Relaxed structures from a DFT study of an adlayer of NH2 on Mo(110)

They can include metastable forms and reference structures, such as a clean host or a free molecule. Learned potentials proposed many of the starting structures, and made any amorphous part.

A slab (H2Mo64N), relaxed in rev-vdW-DF2 with the first 32 atoms held:
67
Lattice="10.9074 0 0 -3.6358 10.2836 0 0 0 22.5" pbc="T T F"
Mo 0 0 6
Mo 2.727 0 6
Mo 5.454 0 6
Mo 8.181 0 6
Mo -0.909 2.571 6
Mo 1.818 2.571 6
Mo 4.545 2.571 6
Mo 7.272 2.571 6
Mo -1.818 5.142 6
Mo 0.909 5.142 6
Mo 3.636 5.142 6
Mo 6.363 5.142 6
Mo -2.727 7.713 6
Mo 0 7.713 6
Mo 2.727 7.713 6
Mo 5.454 7.713 6
Mo 0.909 1.285 8.226
Mo 3.636 1.285 8.226
Mo 6.363 1.285 8.226
Mo 9.089 1.285 8.226
Mo 0 3.856 8.226
Mo 2.727 3.856 8.226
Mo 5.454 3.856 8.226
Mo 8.181 3.856 8.226
Mo -0.909 6.427 8.226
Mo 1.818 6.427 8.226
Mo 4.545 6.427 8.226
Mo 7.272 6.427 8.226
Mo -1.818 8.998 8.226
Mo 0.909 8.998 8.226
Mo 3.636 8.998 8.226
Mo 6.363 8.998 8.226
Mo 5.451 7.715 10.449
Mo 4.547 10.282 10.449
Mo 0 0.003 10.46
Mo 2.726 0 10.463
Mo 1.816 2.574 10.463
Mo 4.532 2.573 10.457
Mo 7.263 2.583 10.478
Mo 9.993 2.579 10.462
Mo -1.805 5.14 10.457
Mo 0.911 5.139 10.463
Mo 3.642 5.134 10.462
Mo 6.372 5.13 10.478
Mo -2.727 7.714 10.467
Mo 0.001 7.713 10.463
Mo 2.727 7.709 10.46
Mo 1.818 10.283 10.467
Mo 6.352 1.227 12.556
Mo 0.914 1.284 12.595
Mo 3.616 1.294 12.604
Mo 9.082 1.276 12.595
Mo 2.762 3.85 12.601
Mo -0.036 3.863 12.601
Mo -0.889 6.419 12.604
Mo 1.812 6.428 12.595
Mo 4.552 6.437 12.595
Mo 7.282 6.485 12.557
Mo -1.804 9 12.602
Mo 0.895 8.996 12.602
Mo 3.649 8.979 12.599
Mo 6.349 9.018 12.599
Mo 8.198 3.81 12.689
Mo 5.436 3.902 12.688
N 6.817 3.856 14.362
H 6.867 3.03 14.968
H 6.766 4.68 14.969

A slab (H2Mo64N), relaxed in rev-vdW-DF2 with the first 32 atoms held:
67
Lattice="10.9074 0 0 -3.6358 10.2836 0 0 0 22.5" pbc="T T F"
Mo 0 0 6
Mo 2.727 0 6
Mo 5.454 0 6
Mo 8.181 0 6
Mo -0.909 2.571 6
Mo 1.818 2.571 6
Mo 4.545 2.571 6
Mo 7.272 2.571 6
Mo -1.818 5.142 6
Mo 0.909 5.142 6
Mo 3.636 5.142 6
Mo 6.363 5.142 6
Mo -2.727 7.713 6
Mo 0 7.713 6
Mo 2.727 7.713 6
Mo 5.454 7.713 6
Mo 0.909 1.285 8.226
Mo 3.636 1.285 8.226
Mo 6.363 1.285 8.226
Mo 9.089 1.285 8.226
Mo 0 3.856 8.226
Mo 2.727 3.856 8.226
Mo 5.454 3.856 8.226
Mo 8.181 3.856 8.226
Mo -0.909 6.427 8.226
Mo 1.818 6.427 8.226
Mo 4.545 6.427 8.226
Mo 7.272 6.427 8.226
Mo -1.818 8.998 8.226
Mo 0.909 8.998 8.226
Mo 3.636 8.998 8.226
Mo 6.363 8.998 8.226
Mo 0.002 7.712 10.449
Mo 2.724 7.714 10.449
Mo 2.728 0 10.468
Mo 5.457 0.001 10.46
Mo 10.901 0.012 10.457
Mo 1.818 2.572 10.463
Mo 4.545 2.57 10.463
Mo 7.275 2.57 10.462
Mo 9.995 2.572 10.462
Mo 0.905 5.141 10.46
Mo 3.635 5.142 10.467
Mo 6.369 5.13 10.457
Mo 9.081 5.145 10.462
Mo 5.468 7.708 10.478
Mo 8.166 7.718 10.477
Mo 4.554 10.281 10.461
Mo 0.893 1.302 12.604
Mo 3.633 1.298 12.602
Mo 6.361 1.291 12.595
Mo 9.108 1.254 12.601
Mo 2.73 3.842 12.602
Mo 5.467 3.84 12.604
Mo 0.002 3.852 12.595
Mo 8.164 3.889 12.601
Mo -0.901 6.438 12.596
Mo 1.794 6.433 12.599
Mo 4.493 6.397 12.556
Mo -1.766 9.027 12.557
Mo 0.931 8.994 12.599
Mo 3.628 8.988 12.595
Mo 7.32 6.426 12.688
Mo 6.313 9 12.688
N 6.814 7.711 14.361
H 6.016 7.484 14.965
H 7.605 7.937 14.973

A slab (H8Mo64N4), relaxed in rev-vdW-DF2 with the first 32 atoms held:
76
Lattice="10.9074 0 0 -3.6358 10.2836 0 0 0 22.5" pbc="T T F"
Mo 0 0 6
Mo 2.727 0 6
Mo 5.454 0 6
Mo 8.181 0 6
Mo -0.909 2.571 6
Mo 1.818 2.571 6
Mo 4.545 2.571 6
Mo 7.272 2.571 6
Mo -1.818 5.142 6
Mo 0.909 5.142 6
Mo 3.636 5.142 6
Mo 6.363 5.142 6
Mo -2.727 7.713 6
Mo 0 7.713 6
Mo 2.727 7.713 6
Mo 5.454 7.713 6
Mo 0.909 1.285 8.226
Mo 3.636 1.285 8.226
Mo 6.363 1.285 8.226
Mo 9.089 1.285 8.226
Mo 0 3.856 8.226
Mo 2.727 3.856 8.226
Mo 5.454 3.856 8.226
Mo 8.181 3.856 8.226
Mo -0.909 6.427 8.226
Mo 1.818 6.427 8.226
Mo 4.545 6.427 8.226
Mo 7.272 6.427 8.226
Mo -1.818 8.998 8.226
Mo 0.909 8.998 8.226
Mo 3.636 8.998 8.226
Mo 6.363 8.998 8.226
Mo 4.553 2.551 10.443
Mo 0.905 5.14 10.449
Mo -0.01 7.719 10.442
Mo 8.182 0.01 10.485
Mo 10.898 0.014 10.462
Mo -0.904 2.564 10.465
Mo 1.814 2.565 10.464
Mo 7.272 2.566 10.478
Mo 3.647 5.135 10.455
Mo 6.352 5.141 10.461
Mo 9.08 5.145 10.453
Mo 2.728 7.72 10.462
Mo 5.465 7.724 10.465
Mo 8.17 7.721 10.472
Mo -0.899 10.279 10.467
Mo 1.825 10.274 10.483
Mo 2.686 3.796 12.546
Mo 1.761 6.359 12.548
Mo 0.868 1.291 12.613
Mo 3.692 1.29 12.607
Mo -0.019 3.847 12.603
Mo 8.189 3.966 12.56
Mo -0.878 6.444 12.598
Mo 4.443 6.366 12.639
Mo 7.369 6.482 12.644
Mo -1.737 9.037 12.558
Mo 9.134 1.209 12.705
Mo 6.343 1.423 12.666
Mo 5.502 3.87 12.682
Mo 3.653 8.85 12.659
Mo 0.906 9.041 12.692
Mo 6.268 9.007 12.696
N 7.727 1.349 14.353
N 4.931 5.123 14.364
N 6.871 7.74 14.354
N 2.289 8.932 14.362
H 7.659 8.016 14.948
H 7.788 0.521 14.957
H 7.733 2.179 14.953
H 4.149 4.84 14.961
H 5.732 5.345 14.967
H 6.075 7.515 14.962
H 2.278 8.104 14.966
H 2.221 9.764 14.959

A slab (H8Mo64N4), relaxed in rev-vdW-DF2 with the first 32 atoms held:
76
Lattice="10.9074 0 0 -3.6358 10.2836 0 0 0 22.5" pbc="T T F"
Mo 0 0 6
Mo 2.727 0 6
Mo 5.454 0 6
Mo 8.181 0 6
Mo -0.909 2.571 6
Mo 1.818 2.571 6
Mo 4.545 2.571 6
Mo 7.272 2.571 6
Mo -1.818 5.142 6
Mo 0.909 5.142 6
Mo 3.636 5.142 6
Mo 6.363 5.142 6
Mo -2.727 7.713 6
Mo 0 7.713 6
Mo 2.727 7.713 6
Mo 5.454 7.713 6
Mo 0.909 1.285 8.226
Mo 3.636 1.285 8.226
Mo 6.363 1.285 8.226
Mo 9.089 1.285 8.226
Mo 0 3.856 8.226
Mo 2.727 3.856 8.226
Mo 5.454 3.856 8.226
Mo 8.181 3.856 8.226
Mo -0.909 6.427 8.226
Mo 1.818 6.427 8.226
Mo 4.545 6.427 8.226
Mo 7.272 6.427 8.226
Mo -1.818 8.998 8.226
Mo 0.909 8.998 8.226
Mo 3.636 8.998 8.226
Mo 6.363 8.998 8.226
Mo 10.902 0.001 10.443
Mo 1.814 2.576 10.442
Mo 4.544 2.577 10.446
Mo -0.905 10.278 10.446
Mo 7.267 2.58 10.467
Mo 9.987 2.577 10.479
Mo 0.909 5.144 10.481
Mo 3.632 5.146 10.452
Mo 6.373 5.13 10.458
Mo 9.083 5.133 10.485
Mo 0.005 7.703 10.468
Mo 2.725 7.726 10.472
Mo 5.463 7.714 10.472
Mo 8.167 7.708 10.463
Mo 1.827 10.282 10.474
Mo 4.564 10.277 10.462
Mo 9.094 1.196 12.568
Mo 0.91 1.262 12.593
Mo 3.627 1.329 12.594
Mo 6.377 1.36 12.555
Mo 2.697 3.817 12.603
Mo 5.476 3.865 12.607
Mo 4.458 6.397 12.557
Mo -1.742 9.041 12.557
Mo 0.934 9.12 12.646
Mo -0.007 3.729 12.652
Mo 8.145 3.933 12.708
Mo 1.815 6.323 12.652
Mo 7.373 6.432 12.697
Mo -0.914 6.544 12.654
Mo 3.658 8.939 12.694
Mo 6.286 8.98 12.693
N 9.541 3.776 14.361
N 0.455 6.434 14.351
N 6.844 7.718 14.37
N 2.274 9.067 14.365
H 0.496 5.601 14.947
H 0.423 7.267 14.95
H 9.547 2.943 14.957
H -1.429 4.6 14.97
H 6.059 7.458 14.976
H 7.63 7.989 14.97
H 2.335 8.241 14.971
H 2.269 9.899 14.961

A slab (H8Mo64N4), relaxed in rev-vdW-DF2 with the first 32 atoms held:
76
Lattice="10.9074 0 0 -3.6358 10.2836 0 0 0 22.5" pbc="T T F"
Mo 0 0 6
Mo 2.727 0 6
Mo 5.454 0 6
Mo 8.181 0 6
Mo -0.909 2.571 6
Mo 1.818 2.571 6
Mo 4.545 2.571 6
Mo 7.272 2.571 6
Mo -1.818 5.142 6
Mo 0.909 5.142 6
Mo 3.636 5.142 6
Mo 6.363 5.142 6
Mo -2.727 7.713 6
Mo 0 7.713 6
Mo 2.727 7.713 6
Mo 5.454 7.713 6
Mo 0.909 1.285 8.226
Mo 3.636 1.285 8.226
Mo 6.363 1.285 8.226
Mo 9.089 1.285 8.226
Mo 0 3.856 8.226
Mo 2.727 3.856 8.226
Mo 5.454 3.856 8.226
Mo 8.181 3.856 8.226
Mo -0.909 6.427 8.226
Mo 1.818 6.427 8.226
Mo 4.545 6.427 8.226
Mo 7.272 6.427 8.226
Mo -1.818 8.998 8.226
Mo 0.909 8.998 8.226
Mo 3.636 8.998 8.226
Mo 6.363 8.998 8.226
Mo 1.822 2.563 10.447
Mo 4.554 2.551 10.434
Mo 9.08 5.147 10.45
Mo 5.446 7.727 10.444
Mo -0.906 10.274 10.449
Mo 8.176 0.012 10.49
Mo 10.902 0.004 10.46
Mo -0.897 2.562 10.463
Mo 7.27 2.57 10.479
Mo 0.9 5.15 10.464
Mo 3.645 5.144 10.453
Mo 6.345 5.15 10.456
Mo -2.72 7.708 10.463
Mo 0.003 7.706 10.487
Mo 2.733 7.718 10.484
Mo 1.826 10.277 10.487
Mo 2.696 3.795 12.54
Mo 0.892 1.254 12.604
Mo 3.676 1.298 12.604
Mo -0.031 3.792 12.555
Mo 8.208 3.942 12.552
Mo 1.805 6.291 12.648
Mo 7.327 6.468 12.553
Mo -1.771 9.008 12.603
Mo 6.313 9.011 12.605
Mo 9.117 1.235 12.702
Mo 6.352 1.434 12.664
Mo 5.497 3.889 12.679
Mo 4.461 6.405 12.685
Mo -0.912 6.474 12.697
Mo 3.67 8.872 12.67
Mo 0.895 9.109 12.663
N 2.278 8.997 14.344
N 7.725 1.367 14.361
N 5.013 5.159 14.376
N 0.461 6.331 14.369
H 2.314 8.166 14.944
H 2.233 9.83 14.94
H 7.795 0.54 14.965
H 7.729 2.198 14.96
H 4.232 4.897 14.987
H 5.804 5.428 14.97
H 0.458 5.498 14.963
H 0.388 7.156 14.976

A slab (H8Mo64N4), relaxed in rev-vdW-DF2 with the first 32 atoms held:
76
Lattice="10.9074 0 0 -3.6358 10.2836 0 0 0 22.5" pbc="T T F"
Mo 0 0 6
Mo 2.727 0 6
Mo 5.454 0 6
Mo 8.181 0 6
Mo -0.909 2.571 6
Mo 1.818 2.571 6
Mo 4.545 2.571 6
Mo 7.272 2.571 6
Mo -1.818 5.142 6
Mo 0.909 5.142 6
Mo 3.636 5.142 6
Mo 6.363 5.142 6
Mo -2.727 7.713 6
Mo 0 7.713 6
Mo 2.727 7.713 6
Mo 5.454 7.713 6
Mo 0.909 1.285 8.226
Mo 3.636 1.285 8.226
Mo 6.363 1.285 8.226
Mo 9.089 1.285 8.226
Mo 0 3.856 8.226
Mo 2.727 3.856 8.226
Mo 5.454 3.856 8.226
Mo 8.181 3.856 8.226
Mo -0.909 6.427 8.226
Mo 1.818 6.427 8.226
Mo 4.545 6.427 8.226
Mo 7.272 6.427 8.226
Mo -1.818 8.998 8.226
Mo 0.909 8.998 8.226
Mo 3.636 8.998 8.226
Mo 6.363 8.998 8.226
Mo 1.816 2.577 10.446
Mo 9.994 2.575 10.445
Mo 0.907 5.149 10.449
Mo -3.619 10.274 10.437
Mo 4.53 2.577 10.462
Mo 7.259 2.579 10.464
Mo -1.816 5.149 10.479
Mo 3.643 5.139 10.462
Mo 6.366 5.129 10.473
Mo -2.725 7.715 10.484
Mo -0.002 7.726 10.488
Mo 2.712 7.72 10.457
Mo 5.446 7.718 10.462
Mo -0.901 10.276 10.476
Mo 1.83 10.268 10.463
Mo 4.555 10.265 10.453
Mo 9.101 1.302 12.548
Mo 6.356 1.222 12.551
Mo 0.912 1.316 12.59
Mo 3.647 1.355 12.558
Mo -0.027 3.837 12.598
Mo 2.735 3.871 12.603
Mo 1.769 6.424 12.597
Mo 4.584 6.379 12.566
Mo 7.26 6.516 12.646
Mo 8.17 3.744 12.652
Mo 5.429 3.9 12.703
Mo -0.893 6.319 12.664
Mo 0.943 8.945 12.702
Mo 3.612 9.035 12.691
Mo 6.399 8.975 12.682
Mo -1.826 9.123 12.656
N 8.632 6.424 14.343
N 6.818 3.771 14.361
N 5.01 8.988 14.361
N -0.458 9.078 14.364
H 8.683 5.597 14.948
H -2.322 7.262 14.933
H 6.839 2.937 14.955
H 6.737 4.594 14.969
H 5.083 8.159 14.961
H -0.378 8.255 14.972
H 4.931 9.809 14.971
H -0.474 9.909 14.962

A slab (H12Mo64N6), relaxed in rev-vdW-DF2 with the first 32 atoms held:
82
Lattice="10.9074 0 0 -3.6358 10.2836 0 0 0 22.5" pbc="T T F"
Mo 0 0 6
Mo 2.727 0 6
Mo 5.454 0 6
Mo 8.181 0 6
Mo -0.909 2.571 6
Mo 1.818 2.571 6
Mo 4.545 2.571 6
Mo 7.272 2.571 6
Mo -1.818 5.142 6
Mo 0.909 5.142 6
Mo 3.636 5.142 6
Mo 6.363 5.142 6
Mo -2.727 7.713 6
Mo 0 7.713 6
Mo 2.727 7.713 6
Mo 5.454 7.713 6
Mo 0.909 1.285 8.226
Mo 3.636 1.285 8.226
Mo 6.363 1.285 8.226
Mo 9.089 1.285 8.226
Mo 0 3.856 8.226
Mo 2.727 3.856 8.226
Mo 5.454 3.856 8.226
Mo 8.181 3.856 8.226
Mo -0.909 6.427 8.226
Mo 1.818 6.427 8.226
Mo 4.545 6.427 8.226
Mo 7.272 6.427 8.226
Mo -1.818 8.998 8.226
Mo 0.909 8.998 8.226
Mo 3.636 8.998 8.226
Mo 6.363 8.998 8.226
Mo 10.897 0.013 10.444
Mo 1.81 2.575 10.448
Mo 4.555 2.558 10.444
Mo -0.901 10.279 10.448
Mo 5.461 0.001 10.487
Mo 8.183 0.001 10.488
Mo 7.27 2.57 10.488
Mo 9.992 2.57 10.487
Mo 0.906 5.144 10.463
Mo 3.642 5.144 10.454
Mo 6.353 5.134 10.461
Mo 9.084 5.136 10.468
Mo 0.003 7.711 10.463
Mo 2.733 7.719 10.468
Mo 5.463 7.72 10.461
Mo 8.175 7.711 10.454
Mo 2.657 3.791 12.547
Mo -1.748 9.064 12.547
Mo 0.877 1.258 12.604
Mo 3.668 1.313 12.604
Mo 1.791 6.31 12.639
Mo 4.42 6.374 12.647
Mo -0.882 6.544 12.639
Mo 7.397 6.481 12.647
Mo 9.114 1.148 12.672
Mo 6.338 1.422 12.672
Mo -0.019 3.747 12.651
Mo 5.532 3.871 12.69
Mo 8.163 4.007 12.66
Mo 3.653 8.848 12.66
Mo 6.284 8.983 12.69
Mo 0.928 9.108 12.651
N 7.726 1.285 14.348
N 9.532 3.868 14.352
N 4.937 5.126 14.363
N 0.454 6.426 14.359
N 6.879 7.729 14.363
N 2.283 8.986 14.353
H 7.759 0.451 14.944
H 7.693 2.117 14.946
H 9.572 3.034 14.946
H 2.308 8.153 14.95
H 2.243 9.82 14.947
H -1.4 4.7 14.95
H 4.156 4.829 14.956
H 5.735 5.352 14.966
H 0.485 5.592 14.952
H 0.424 7.26 14.954
H 6.081 7.502 14.966
H 7.661 8.024 14.956

A slab (H12Mo64N6), relaxed in rev-vdW-DF2 with the first 32 atoms held:
82
Lattice="10.9074 0 0 -3.6358 10.2836 0 0 0 22.5" pbc="T T F"
Mo 0 0 6
Mo 2.727 0 6
Mo 5.454 0 6
Mo 8.181 0 6
Mo -0.909 2.571 6
Mo 1.818 2.571 6
Mo 4.545 2.571 6
Mo 7.272 2.571 6
Mo -1.818 5.142 6
Mo 0.909 5.142 6
Mo 3.636 5.142 6
Mo 6.363 5.142 6
Mo -2.727 7.713 6
Mo 0 7.713 6
Mo 2.727 7.713 6
Mo 5.454 7.713 6
Mo 0.909 1.285 8.226
Mo 3.636 1.285 8.226
Mo 6.363 1.285 8.226
Mo 9.089 1.285 8.226
Mo 0 3.856 8.226
Mo 2.727 3.856 8.226
Mo 5.454 3.856 8.226
Mo 8.181 3.856 8.226
Mo -0.909 6.427 8.226
Mo 1.818 6.427 8.226
Mo 4.545 6.427 8.226
Mo 7.272 6.427 8.226
Mo -1.818 8.998 8.226
Mo 0.909 8.998 8.226
Mo 3.636 8.998 8.226
Mo 6.363 8.998 8.226
Mo 5.432 0.007 10.445
Mo 0.004 0.011 10.459
Mo 2.716 0.006 10.465
Mo 8.182 0.002 10.456
Mo -0.908 2.58 10.471
Mo 1.829 2.581 10.474
Mo 4.545 2.571 10.474
Mo 7.278 2.561 10.469
Mo 0.911 5.149 10.486
Mo 6.375 5.13 10.453
Mo 9.087 5.14 10.482
Mo 3.62 5.153 10.466
Mo -0.002 7.708 10.466
Mo 2.73 7.704 10.452
Mo 5.463 7.704 10.458
Mo 8.175 7.702 10.461
Mo 3.583 8.933 12.541
Mo 9.075 1.133 12.648
Mo 5.549 3.892 12.558
Mo 4.481 6.385 12.561
Mo 6.265 8.919 12.634
Mo -1.732 9.054 12.643
Mo 0.93 9.094 12.558
Mo 0.782 1.25 12.655
Mo 3.762 1.343 12.659
Mo 6.372 1.335 12.687
Mo 0.025 3.722 12.666
Mo 2.629 3.863 12.702
Mo 8.174 3.971 12.664
Mo 1.831 6.357 12.706
Mo 7.355 6.446 12.69
Mo -0.917 6.588 12.66
N -1.357 3.849 14.35
N 1.36 0.01 14.354
N 7.738 1.2 14.373
N 3.24 2.602 14.364
N 0.447 6.524 14.368
N 6.735 7.678 14.368
H 2.16 0.256 14.945
H 9.584 3.017 14.948
H -1.397 4.684 14.944
H 7.721 0.364 14.963
H 7.681 2.026 14.978
H 2.443 2.377 14.97
H 4.023 2.894 14.956
H 0.508 5.698 14.974
H 0.464 7.359 14.96
H 5.948 7.386 14.953
H 7.529 7.899 14.979
H -3.07 10.043 14.952

A slab (H12Mo64N6), relaxed in rev-vdW-DF2 with the first 32 atoms held:
82
Lattice="10.9074 0 0 -3.6358 10.2836 0 0 0 22.5" pbc="T T F"
Mo 0 0 6
Mo 2.727 0 6
Mo 5.454 0 6
Mo 8.181 0 6
Mo -0.909 2.571 6
Mo 1.818 2.571 6
Mo 4.545 2.571 6
Mo 7.272 2.571 6
Mo -1.818 5.142 6
Mo 0.909 5.142 6
Mo 3.636 5.142 6
Mo 6.363 5.142 6
Mo -2.727 7.713 6
Mo 0 7.713 6
Mo 2.727 7.713 6
Mo 5.454 7.713 6
Mo 0.909 1.285 8.226
Mo 3.636 1.285 8.226
Mo 6.363 1.285 8.226
Mo 9.089 1.285 8.226
Mo 0 3.856 8.226
Mo 2.727 3.856 8.226
Mo 5.454 3.856 8.226
Mo 8.181 3.856 8.226
Mo -0.909 6.427 8.226
Mo 1.818 6.427 8.226
Mo 4.545 6.427 8.226
Mo 7.272 6.427 8.226
Mo -1.818 8.998 8.226
Mo 0.909 8.998 8.226
Mo 3.636 8.998 8.226
Mo 6.363 8.998 8.226
Mo 1.807 2.586 10.445
Mo 4.555 2.555 10.445
Mo -2.716 7.698 10.445
Mo 5.443 7.728 10.445
Mo 0.01 0.005 10.457
Mo 8.17 0.007 10.475
Mo -0.903 2.57 10.483
Mo 7.266 2.572 10.483
Mo -1.807 5.135 10.475
Mo 0.898 5.149 10.475
Mo 3.645 5.147 10.457
Mo 6.353 5.137 10.457
Mo -0.006 7.714 10.483
Mo 2.733 7.712 10.483
Mo -0.918 10.279 10.457
Mo 1.829 10.277 10.475
Mo 3.699 1.326 12.555
Mo 2.664 3.816 12.555
Mo 7.334 6.467 12.554
Mo 6.3 8.958 12.554
Mo 9.082 1.157 12.651
Mo 0.826 1.251 12.691
Mo 6.361 1.417 12.664
Mo 0.002 3.725 12.664
Mo 5.537 3.891 12.691
Mo 8.188 3.984 12.651
Mo 1.81 6.299 12.651
Mo 4.462 6.392 12.691
Mo -0.911 6.559 12.664
Mo 3.638 8.866 12.663
Mo -1.735 9.033 12.691
Mo 0.916 9.126 12.651
N 1.362 -0.001 14.386
N 7.725 1.278 14.355
N -1.363 3.863 14.355
N 5 5.143 14.386
N 0.453 6.421 14.356
N 2.273 9.003 14.356
H 2.304 8.167 14.949
H 2.143 0.275 14.989
H 7.757 0.445 14.951
H 7.696 2.112 14.951
H 9.575 3.029 14.951
H -1.395 4.696 14.952
H 4.219 4.867 14.989
H 5.784 5.42 14.985
H 0.485 5.588 14.952
H 0.424 7.255 14.951
H 2.241 9.835 14.954
H -3.058 10.005 14.985

A slab (H12Mo64N6), relaxed in rev-vdW-DF2 with the first 32 atoms held:
82
Lattice="10.9074 0 0 -3.6358 10.2836 0 0 0 22.5" pbc="T T F"
Mo 0 0 6
Mo 2.727 0 6
Mo 5.454 0 6
Mo 8.181 0 6
Mo -0.909 2.571 6
Mo 1.818 2.571 6
Mo 4.545 2.571 6
Mo 7.272 2.571 6
Mo -1.818 5.142 6
Mo 0.909 5.142 6
Mo 3.636 5.142 6
Mo 6.363 5.142 6
Mo -2.727 7.713 6
Mo 0 7.713 6
Mo 2.727 7.713 6
Mo 5.454 7.713 6
Mo 0.909 1.285 8.226
Mo 3.636 1.285 8.226
Mo 6.363 1.285 8.226
Mo 9.089 1.285 8.226
Mo 0 3.856 8.226
Mo 2.727 3.856 8.226
Mo 5.454 3.856 8.226
Mo 8.181 3.856 8.226
Mo -0.909 6.427 8.226
Mo 1.818 6.427 8.226
Mo 4.545 6.427 8.226
Mo 7.272 6.427 8.226
Mo -1.818 8.998 8.226
Mo 0.909 8.998 8.226
Mo 3.636 8.998 8.226
Mo 6.363 8.998 8.226
Mo -0.912 2.576 10.447
Mo 1.821 2.566 10.447
Mo 0.896 5.151 10.442
Mo -3.622 10.275 10.441
Mo 4.544 2.564 10.463
Mo 7.272 2.578 10.463
Mo -1.817 5.148 10.484
Mo 3.633 5.147 10.453
Mo 6.369 5.146 10.472
Mo -2.725 7.716 10.485
Mo -0.002 7.71 10.485
Mo 2.727 7.706 10.459
Mo 5.454 7.72 10.459
Mo -0.91 10.278 10.484
Mo 1.812 10.28 10.472
Mo 4.548 10.278 10.453
Mo 6.359 1.202 12.639
Mo 0.938 1.304 12.598
Mo 9.072 1.316 12.551
Mo -0.03 3.837 12.597
Mo 2.745 3.826 12.551
Mo 5.457 3.939 12.639
Mo 4.564 6.353 12.647
Mo 7.245 6.533 12.645
Mo 0.935 8.892 12.645
Mo 3.617 9.072 12.647
Mo 3.63 1.395 12.666
Mo 8.186 3.747 12.666
Mo -0.887 6.304 12.664
Mo 1.782 6.448 12.684
Mo 6.398 8.977 12.684
Mo -1.839 9.121 12.664
N 5.005 1.283 14.348
N 6.811 3.859 14.348
N 8.627 6.428 14.345
N -0.446 8.997 14.344
N 3.188 6.353 14.35
N 4.992 9.072 14.35
H 5.058 0.441 14.932
H 6.758 4.7 14.932
H 3.233 5.517 14.943
H 8.676 5.601 14.949
H -2.324 7.264 14.937
H -0.403 8.161 14.937
H -0.495 9.824 14.949
H 4.947 9.907 14.943
H 4.952 2.108 14.954
H 6.864 3.034 14.954
H 3.085 7.174 14.958
H 5.096 8.25 14.958

A slab (H16Mo64N8), relaxed in rev-vdW-DF2 with the first 32 atoms held:
88
Lattice="10.9074 0 0 -3.6358 10.2836 0 0 0 22.5" pbc="T T F"
Mo 0 0 6
Mo 2.727 0 6
Mo 5.454 0 6
Mo 8.181 0 6
Mo -0.909 2.571 6
Mo 1.818 2.571 6
Mo 4.545 2.571 6
Mo 7.272 2.571 6
Mo -1.818 5.142 6
Mo 0.909 5.142 6
Mo 3.636 5.142 6
Mo 6.363 5.142 6
Mo -2.727 7.713 6
Mo 0 7.713 6
Mo 2.727 7.713 6
Mo 5.454 7.713 6
Mo 0.909 1.285 8.226
Mo 3.636 1.285 8.226
Mo 6.363 1.285 8.226
Mo 9.089 1.285 8.226
Mo 0 3.856 8.226
Mo 2.727 3.856 8.226
Mo 5.454 3.856 8.226
Mo 8.181 3.856 8.226
Mo -0.909 6.427 8.226
Mo 1.818 6.427 8.226
Mo 4.545 6.427 8.226
Mo 7.272 6.427 8.226
Mo -1.818 8.998 8.226
Mo 0.909 8.998 8.226
Mo 3.636 8.998 8.226
Mo 6.363 8.998 8.226
Mo 0.001 0.004 10.467
Mo 8.184 0.002 10.466
Mo -0.905 2.573 10.467
Mo 1.818 2.575 10.467
Mo 4.543 2.566 10.467
Mo 7.267 2.568 10.467
Mo 0.913 5.144 10.467
Mo 3.636 5.146 10.467
Mo 6.361 5.137 10.467
Mo 9.085 5.139 10.467
Mo -0.004 7.71 10.467
Mo 2.731 7.715 10.467
Mo 5.454 7.717 10.467
Mo 8.179 7.708 10.467
Mo -0.91 10.279 10.467
Mo 1.814 10.281 10.467
Mo 0.784 1.231 12.652
Mo 9.081 1.15 12.652
Mo 3.759 1.337 12.652
Mo 6.371 1.42 12.652
Mo -0.009 3.721 12.652
Mo 2.602 3.802 12.652
Mo 5.577 3.909 12.652
Mo 8.189 3.991 12.652
Mo 1.809 6.292 12.652
Mo 4.42 6.373 12.652
Mo 7.395 6.479 12.652
Mo -0.9 6.562 12.652
Mo 3.627 8.863 12.652
Mo 6.238 8.944 12.652
Mo -1.694 9.05 12.652
Mo 0.918 9.133 12.652
N 7.727 1.286 14.358
N 3.179 2.568 14.358
N -1.363 3.857 14.358
N 4.997 5.139 14.358
N 0.454 6.428 14.358
N 6.815 7.71 14.358
N 2.273 8.999 14.358
N -2.274 10.281 14.358
H 2.382 2.314 14.95
H 4.2 4.885 14.95
H 6.018 7.456 14.95
H -3.072 10.027 14.95
H 2.157 0.248 14.954
H 7.755 0.452 14.952
H 7.701 2.122 14.95
H 3.974 2.819 14.954
H 9.572 3.023 14.952
H -1.39 4.692 14.951
H 5.792 5.39 14.954
H 0.482 5.593 14.953
H 0.427 7.262 14.952
H 7.61 7.96 14.954
H 2.302 8.164 14.953
H 2.244 9.834 14.952
